Relaxed crystal structures

CuHg2AlS4 (I-4), relaxed in r2SCAN+rVV10:
{"group": "I-4", "cell": {"a": 5.628, "c": 10.87}, "sites": [["Cu", "2a", 0, 0, 0], ["Hg", "2b", 0, 0, 0.5], ["Hg", "2c", 0, 0.5, 0.25], ["Al", "2d", 0, 0.5, 0.75], ["S", "8g", 0.2058, 0.2526, 0.8748]]}

HgCd2SeS2 (Cmc21), relaxed in r2SCAN+rVV10:
{"group": "Cmc2_1", "cell": {"a": 12.623, "b": 7.278, "c": 6.87}, "sites": [["Hg", "4a", 0, 0.1774, 0], ["Cd", "8b", 0.1722, 0.3383, 0.4831], ["Se", "4a", 0, 0.1718, 0.6115], ["S", "8b", 0.1696, 0.3363, 0.114]]}

Ag2HgSiSe4 (I-42m), relaxed in r2SCAN+rVV10:
{"group": "I-42m", "cell": {"a": 5.823, "c": 11.99}, "sites": [["Ag", "4d", 0, 0.5, 0.25], ["Hg", "2a", 0, 0, 0], ["Si", "2b", 0, 0, 0.5], ["Se", "8i", 0.2201, 0.2201, 0.3835]]}

Ag2HgSiSe4 (Pc), relaxed in r2SCAN+rVV10:
{"group": "Pn", "cell": {"a": 8.24, "b": 7.14, "c": 6.874, "beta": 90.61}, "sites": [["Ag", "2a", 0.25, 0.3074, 0], ["Ag", "2a", -0.0196, 0.8524, -0.0505], ["Hg", "2a", 0.7216, 0.2937, -0.0091], ["Si", "2a", 0.4821, 0.8129, -0.0297], ["Se", "2a", 0.2107, 0.3385, 0.3706], ["Se", "2a", 0.7507, 0.338, 0.3704], ["Se", "2a", -0.0238, 0.8932, 0.3387], ["Se", "2a", 0.4898, 0.8089, 0.3017]]}

Hg5Te4Se (R3m), relaxed in r2SCAN+rVV10:
{"group": "R3m", "cell": {"a": 4.564, "c": 55.823}, "sites": [["Hg", "3a", 0, 0, 0], ["Hg", "3a", 0, 0, 0.1968], ["Hg", "3a", 0, 0, 0.3942], ["Hg", "3a", 0, 0, 0.5983], ["Hg", "3a", 0, 0, 0.7953], ["Te", "3a", 0, 0, 0.1464], ["Te", "3a", 0, 0, 0.5478], ["Te", "3a", 0, 0, 0.7449], ["Te", "3a", 0, 0, 0.9492], ["Se", "3a", 0, 0, 0.3464]]}

Hg5Te4Se (I-4), relaxed in r2SCAN+rVV10:
{"group": "I-4", "cell": {"a": 10.194, "c": 6.451}, "sites": [["Se", "2a", 0, 0, 0], ["Te", "8g", 0.2043, 0.4002, -0.0015], ["Hg", "8g", 0.0957, 0.1952, 0.2335], ["Hg", "2d", 0, 0.5, 0.75]]}

CuHg2AlS4 (I-42m), relaxed in r2SCAN+rVV10:
{"group": "I-42m", "cell": {"a": 5.507, "c": 11.391}, "sites": [["Cu", "2a", 0, 0, 0], ["Al", "2b", 0, 0, 0.5], ["Hg", "4d", 0, 0.5, 0.25], ["S", "8i", 0.2529, 0.2529, 0.1058]]}
